Relaxed structures: F-43m InAs(110) on F-43m CdS(110)

1 cell of InAs(110) on 1 of CdS(110), with [1-10] along [1-10]; the film is strained by −3.7% and −3.7% in the plane and +3.2% along its normal. The learned potential PET-MAD placed the film on the substrate, for up to three pairs of terminations. DFT then relaxed up to 6 Å on each side of the interface, with the rest of the substrate held and the rest of the film rigid, and the same atoms of each slab alone.

The strained slab of F-43m InAs(110) alone (11 As and 11 In atoms), relaxed in r2SCAN+rVV10:
22
Lattice="4.1451 0 0 0 5.862 0 0 0 35.84" pbc="T T F"
As 4.136 4.427 6.524
In 2.063 3.101 7.288
In 4.138 5.563 8.921
As 2.065 1.256 9.097
As 4.136 4.235 11.22
In 2.064 2.685 11.296
As 2.063 1.265 13.476
In 4.136 5.585 13.476
In 2.063 2.654 15.697
As 4.136 4.196 15.696
As 2.063 1.265 17.917
In 4.136 5.585 17.917
In 2.063 2.654 20.138
As 4.136 4.196 20.137
As 2.063 1.265 22.358
In 4.136 5.585 22.359
In 2.065 2.681 24.538
As 4.138 4.23 24.604
As 2.063 1.262 26.744
In 4.136 5.572 26.89
In 2.062 3.11 28.543
As 4.135 4.441 29.299
